Relaxed structures: Al0.3125Ga0.6875As/In0.25Ga0.75As on GaAs(001)

Each layer is strained to the substrate's lattice, and an alloy is one quasirandom cell.

A superlattice of the two layers (Al9As48Ga32In7), relaxed in r2SCAN:
96
Lattice="7.9917 0 0 0 7.9917 0 0 0 34.5649" pbc="T T T"
Al 4.029 0.003 0.728
Al 7.955 0.003 0.711
Al 7.958 3.994 0.715
Ga 4.034 3.993 0.766
As 1.993 0.005 2.094
As 1.988 3.991 2.111
As 5.997 0.004 2.169
As 6.012 3.991 2.188
Ga 1.995 1.995 3.536
Ga 1.996 5.996 3.525
Al 5.995 1.992 3.581
Ga 5.996 5.996 3.575
As 0.009 1.996 4.968
As 3.986 1.996 4.964
As 0.011 5.995 4.963
As 3.985 5.994 4.959
Ga 0.007 3.998 6.375
Ga 3.988 3.997 6.374
Ga 0.008 7.989 6.374
Ga 3.988 7.989 6.374
As 1.997 0.001 7.786
As 1.997 3.994 7.79
As 5.995 3.996 7.781
As 5.996 7.99 7.777
Al 1.994 1.995 9.194
Ga 5.996 1.995 9.194
Ga 1.996 5.995 9.186
Ga 5.997 5.995 9.193
As 0.006 1.993 10.615
As 3.991 1.983 10.597
As 0.007 5.996 10.612
As 3.991 6.005 10.595
Al 0.007 3.997 12.016
Ga 3.991 3.997 11.979
Al 0.007 7.988 12.032
Al 3.992 7.989 12.028
As 2.022 3.996 13.419
As 5.975 3.992 13.385
As 5.993 7.988 13.426
As 2.003 7.989 13.46
Al 5.976 2.013 14.808
Ga 5.976 5.97 14.811
Ga 2.027 2.016 14.862
Ga 2.026 5.974 14.865
As 7.969 2.092 16.186
As 7.969 5.905 16.197
As 4.031 1.998 16.285
As 4.031 5.992 16.292
Ga 4.045 0.003 17.713
In 7.947 0.007 17.704
Ga 4.034 3.992 17.711
Ga 7.946 3.994 17.694
As 1.988 3.997 19.024
As 2.094 0.001 19.114
As 5.994 3.988 19.21
As 5.906 0.012 19.298
In 2.008 2.024 20.686
Ga 5.976 2.018 20.703
In 2.007 5.97 20.685
Ga 5.977 5.979 20.662
As 4.081 2.011 22.23
As 7.901 1.999 22.209
As 4.102 5.982 22.195
As 7.879 5.992 22.175
Ga 4.043 4.012 23.607
Ga 7.936 4.011 23.606
Ga 4.045 7.976 23.607
Ga 7.939 7.976 23.606
As 2.005 4.081 24.934
As 1.997 7.904 24.954
As 5.991 0.002 25.088
As 5.977 3.996 25.069
In 2.019 2.009 26.483
Ga 5.976 2.012 26.485
Ga 2.017 5.979 26.459
Ga 5.98 5.983 26.477
As 7.984 5.913 27.844
As 7.885 2.087 27.944
As 4.013 5.995 27.928
As 4.106 1.993 28.025
Ga 4.047 4.017 29.389
Ga 7.931 4.026 29.383
Ga 4.059 7.967 29.401
In 7.933 7.968 29.411
As 1.99 4.001 30.688
As 2.1 7.99 30.793
As 5.988 4.024 30.909
As 5.898 7.974 31.012
In 2.012 2.031 32.355
Ga 5.969 2.026 32.367
In 2.014 5.964 32.363
Ga 5.969 5.973 32.406
As 4.083 2.019 33.907
As 7.896 2.003 33.867
As 4.075 5.975 33.924
As 7.906 5.991 33.883
